Relaxed structures: P63mc ZnS(10-10) [4H polytype] on P4mm PbTiO3(100)

1 cell of ZnS(10-10) on 3 of PbTiO3(100), with [1-210] along [010]; the film is strained by +2.6% and −0.2% in the plane and −1.0% along its normal. The learned potential PET-MAD placed the film on the substrate, for up to three pairs of terminations. DFT then relaxed up to 6 Å on each side of the interface, with the rest of the substrate held and the rest of the film rigid, and the same atoms of each slab alone.

The strained slab of P63mc ZnS(10-10) [4H polytype] alone (24 S and 24 Zn atoms), relaxed in r2SCAN+rVV10:
48
Lattice="3.8953 0 0 0 12.3988 0 0 0 32" pbc="T T F"
S 0.55 2.505 6.702
Zn 0.548 0.443 7.34
Zn 2.498 3.306 7.715
S 2.497 5.589 7.769
S 2.497 11.695 7.842
Zn 2.496 9.508 8.409
Zn 0.55 6.004 8.858
S 0.549 8.52 8.945
S 2.497 2.435 10.03
Zn 2.497 0.146 10.128
Zn 0.55 3.144 11.122
S 0.55 11.665 11.097
S 0.55 5.476 11.151
Zn 0.549 9.333 11.164
Zn 2.498 6.222 12.187
S 2.497 8.556 12.167
Zn 0.551 0.02 13.308
S 0.55 2.355 13.328
Zn 2.497 3.115 14.381
S 2.499 5.45 14.385
Zn 2.497 9.314 14.366
S 2.498 11.65 14.364
Zn 0.551 6.222 15.441
S 0.549 8.556 15.42
Zn 2.498 0.02 16.561
S 2.498 2.355 16.581
Zn 0.55 3.115 17.634
S 0.551 5.45 17.639
Zn 0.549 9.314 17.619
S 0.551 11.65 17.617
Zn 2.498 6.222 18.694
S 2.497 8.556 18.673
Zn 0.551 0.02 19.814
S 0.55 2.355 19.834
Zn 2.498 3.132 20.834
S 2.498 5.465 20.908
Zn 2.498 9.342 20.875
S 2.498 11.673 20.854
Zn 0.55 6.344 21.872
S 0.55 8.634 21.971
S 2.498 2.32 23.057
Zn 2.498 12.204 23.144
Zn 0.549 3.308 23.592
S 0.549 5.494 24.162
S 0.55 11.787 24.233
Zn 0.551 9.505 24.285
Zn 2.496 6.641 24.661
S 2.498 8.703 25.298

The interface (45 O, 15 Pb, 24 S, 15 Ti and 24 Zn atoms), relaxed in r2SCAN+rVV10:
123
Lattice="3.8953 0 0 0 12.3988 0 0 0 51.84" pbc="T T F"
O 0.003 2.51 6.816
O 0.003 6.643 6.816
O 0.003 10.776 6.816
O 1.948 0.468 6.926
O 1.948 4.601 6.926
O 1.948 8.734 6.926
Ti 1.946 2.236 7.004
Ti 1.946 6.369 7.004
Ti 1.946 10.502 7.004
Pb 0 0.076 8.669
Pb 0 4.209 8.669
Pb 0 8.342 8.669
O 1.948 2.512 8.814
O 1.948 6.645 8.814
O 1.948 10.778 8.814
O 1.946 0.462 10.78
Ti 1.941 2.227 10.8
O 0.001 2.549 10.777
O 1.946 4.594 10.78
Ti 1.941 6.36 10.8
O 0.001 6.682 10.777
O 1.946 8.727 10.78
Ti 1.941 10.492 10.8
O 0.001 10.815 10.777
Pb 0 0.016 12.713
O 1.948 2.542 12.713
Pb 0 4.149 12.713
O 1.948 6.676 12.713
Pb 0 8.282 12.713
O 1.948 10.808 12.713
O 1.948 0.443 14.661
Ti 1.948 2.231 14.661
O 0 2.542 14.661
O 1.948 4.576 14.661
Ti 1.948 6.364 14.661
O 0 6.676 14.661
O 1.948 8.709 14.661
Ti 1.948 10.496 14.661
O 0 10.808 14.661
Pb 0 0.016 16.608
O 1.948 2.542 16.608
Pb 0 4.149 16.608
O 1.948 6.676 16.608
Pb 0 8.282 16.608
O 1.948 10.808 16.608
O 1.948 0.443 18.556
Ti 1.948 2.231 18.556
O 0 2.542 18.556
O 1.948 4.576 18.556
Ti 1.948 6.364 18.556
O 0 6.676 18.556
O 1.948 8.709 18.556
Ti 1.948 10.496 18.556
O 0 10.808 18.556
O 1.948 2.555 20.55
Pb 0.004 4.158 20.479
O 1.947 6.635 20.477
Pb 0.001 8.238 20.461
O 1.948 10.873 20.454
Pb 3.895 12.393 20.48
O 1.945 8.615 22.329
O 0 10.773 22.344
Ti 1.947 10.39 22.41
Ti 1.951 2.269 22.531
Ti 1.952 6.435 22.515
O 3.894 6.663 22.463
O 1.951 0.51 22.561
O 0.001 2.636 22.552
O 1.945 4.608 22.561
Pb 0.013 4.254 24.236
O 1.948 10.64 24.226
Pb 3.89 12.127 24.328
O 1.946 6.801 24.372
Pb 0.005 8.231 24.431
O 1.948 2.703 24.505
Zn 1.952 2.224 26.38
S 1.953 0.012 26.824
S 0.005 3.097 27.484
S 0.006 9.255 27.513
Zn 0.005 11.556 27.743
Zn 0.005 5.259 28.054
S 1.952 6.268 28.632
Zn 1.954 8.705 28.597
Zn 0.006 2.301 29.745
S 0.006 0.004 29.917
S 1.954 3.135 30.799
Zn 1.953 5.462 30.882
S 1.954 9.311 30.864
Zn 1.954 11.635 30.9
S 0.005 6.243 31.902
Zn 0.007 8.577 31.922
Zn 1.954 2.38 33.043
S 1.954 0.045 33.063
S 0.007 3.149 34.099
Zn 0.005 5.485 34.101
S 0.007 9.348 34.12
Zn 0.006 11.684 34.116
S 1.953 6.243 35.155
Zn 1.954 8.577 35.175
S 0.006 0.045 36.316
Zn 0.007 2.38 36.296
S 1.954 3.149 37.352
Zn 1.953 5.485 37.354
S 1.955 9.348 37.373
Zn 1.953 11.684 37.369
S 0.005 6.243 38.408
Zn 0.007 8.577 38.428
Zn 1.954 2.38 39.549
S 1.954 0.045 39.569
S 0.006 3.126 40.589
Zn 0.006 5.457 40.61
S 0.006 9.334 40.643
Zn 0.006 11.667 40.569
Zn 1.954 8.454 41.608
S 1.953 6.165 41.706
S 0.006 0.08 42.792
Zn 0.006 2.595 42.879
Zn 1.953 11.491 43.327
S 1.952 9.305 43.897
S 1.954 3.011 43.968
Zn 1.955 5.294 44.02
Zn 0.004 8.158 44.396
S 0.007 6.095 45.033
